Relaxed surfaces of Ca6Sn2O (Fm-3m)

Miller indices refer to the conventional cell with roughly a = 9.9 Å. A slab's termination, or an adsorbate's site, needn't be the most stable one. Unless it was free, the lattice is the bulk crystal's, which may come from another functional.

A (110) slab (18 Ca, 3 O and 6 Sn atoms), relaxed in r2SCAN:
27
Lattice="6.9515 0 0 0 9.8309 0 0 0 25.5286" pbc="T T F"
Ca 0.64 0 7.767
Ca 1.231 4.915 8.035
Ca 3.477 2.554 9.185
Ca 3.477 7.277 9.185
O 3.178 4.915 9.312
Sn 0.025 2.478 9.461
Sn 0.025 7.353 9.461
Ca 5.229 4.915 10.681
Ca 5.352 0 10.931
Ca 1.773 0 11.173
Ca 1.887 4.915 11.241
O 0 0 12.764
Ca 0 2.404 12.764
Sn 3.476 2.411 12.764
Ca 0 7.427 12.764
Sn 3.476 7.42 12.764
Ca 5.065 4.915 14.288
Ca 5.178 0 14.356
Ca 1.6 0 14.598
Ca 1.723 4.915 14.847
Sn 6.926 2.478 16.068
Sn 6.926 7.353 16.068
O 3.773 4.915 16.216
Ca 3.474 2.554 16.344
Ca 3.474 7.277 16.344
Ca 5.721 4.915 17.494
Ca 6.311 0 17.761

A (311) slab (24 Ca, 4 O and 8 Sn atoms), relaxed in r2SCAN:
36
Lattice="6.9515 0 0 -3.4757 11.5277 0 0 0 25.4986" pbc="T T F"
Ca -0.002 3.738 7.353
Sn 3.476 3.03 7.743
Ca -1.638 8.868 7.872
Ca 1.638 8.868 7.873
O 0 10.337 8.504
Ca 3.476 5.936 8.786
Ca 1.865 0.537 8.85
Ca 5.087 0.537 8.851
Sn 0 6.392 9.106
Sn 3.475 9.456 10.511
Ca 1.799 3.631 10.564
Ca 5.152 3.631 10.565
Ca 0 9.657 10.707
O 3.476 5.234 11.219
Ca -1.808 6.806 11.786
Ca 1.807 6.805 11.786
Ca 0.001 0.893 12.044
Sn 3.476 1.062 12.092
Sn 0 4.178 13.406
Ca 3.475 4.347 13.454
Ca -1.807 9.962 13.713
Ca 1.808 9.962 13.712
O 0 0.006 14.28
Ca 0 7.111 14.792
Ca 1.676 1.609 14.935
Ca 5.276 1.609 14.934
Sn 3.476 7.312 14.987
Sn 0 10.376 16.393
Ca 1.611 4.703 16.648
Ca 5.34 4.703 16.648
Ca 3.476 10.832 16.713
O 0 6.431 16.994
Ca -1.638 7.9 17.626
Ca 1.638 7.9 17.626
Sn 0 2.21 17.756
Ca 3.478 1.502 18.145

A (100) slab (18 Ca, 3 O and 6 Sn atoms), relaxed in r2SCAN with the first 9 atoms held:
27
Lattice="6.9515 0 0 0 6.9515 0 0 0 27.3662" pbc="T T F"
Ca 1.779 1.779 12.425
Ca 5.173 1.779 12.425
O 3.476 3.476 12.425
Ca 1.779 5.173 12.425
Ca 5.173 5.173 12.425
Ca 3.476 3.476 14.826
Ca 0 0 14.941
Sn 3.476 0 14.883
Sn 0 3.476 14.883
Ca 1.66 1.66 7.474
Ca 5.291 1.66 7.474
Ca 1.66 5.291 7.474
Ca 5.291 5.291 7.474
O 0 0 7.63
Ca 0 0 9.937
Sn 3.476 0 9.892
Sn 0 3.476 9.892
Ca 3.476 3.476 10.017
O 0 0 17.312
Ca 1.665 1.665 17.438
Ca 5.286 1.665 17.438
Ca 1.665 5.286 17.438
Ca 5.286 5.286 17.438
Sn 3.476 0 19.614
Sn 0 3.476 19.614
Ca 0 0 20.065
Ca 3.476 3.476 20.222

A (331) slab (30 Ca, 5 O and 10 Sn atoms), relaxed in r2SCAN with the first 14 atoms held:
45
Lattice="6.9515 0 0 3.4757 15.1504 0 0 0 26.2968" pbc="T T F"
Ca 5.254 11.553 12.021
Ca 8.649 11.553 12.021
Ca 6.951 3.931 12.074
Sn 3.476 3.987 12.06
O 6.951 1.595 12.624
Ca 1.779 6.787 13.228
Ca 5.173 6.787 13.228
Ca 3.476 14.409 13.175
Sn 6.951 14.353 13.188
Ca 1.697 1.984 14.276
Ca 5.254 1.984 14.276
Ca 3.476 9.513 14.329
Sn 6.951 9.569 14.316
O 3.476 7.177 14.88
Ca 3.476 7.379 7.072
Ca 6.974 0.427 7.743
Sn 6.954 8.183 7.681
Ca 3.478 3.358 8.307
O 3.477 5.58 8.256
Ca 5.234 10.573 8.802
Ca 8.676 10.573 8.802
Sn 6.953 3.221 8.897
Ca 1.74 5.981 9.597
Ca 5.214 5.983 9.598
Ca 6.954 13.548 9.787
Sn 3.477 13.356 9.888
O 6.954 11.205 10.352
Ca 1.688 1.294 10.917
Ca 5.269 1.287 10.914
Sn 3.478 8.789 10.996
Ca 6.955 8.81 10.992
Ca 3.469 4.835 15.241
Ca 5.343 12.318 15.295
Sn 6.952 4.854 15.485
Ca 8.737 12.44 15.673
Sn 6.928 0.226 16.592
Ca 1.814 7.538 16.579
Ca 5.156 7.534 16.571
Ca 6.947 15.027 16.687
O 6.595 12.774 17.136
Sn 3.504 10.237 17.562
Ca 1.678 3.026 17.687
Ca 5.245 3.067 17.692
Ca 6.964 10.623 17.748
Ca 4.569 13.065 18.38
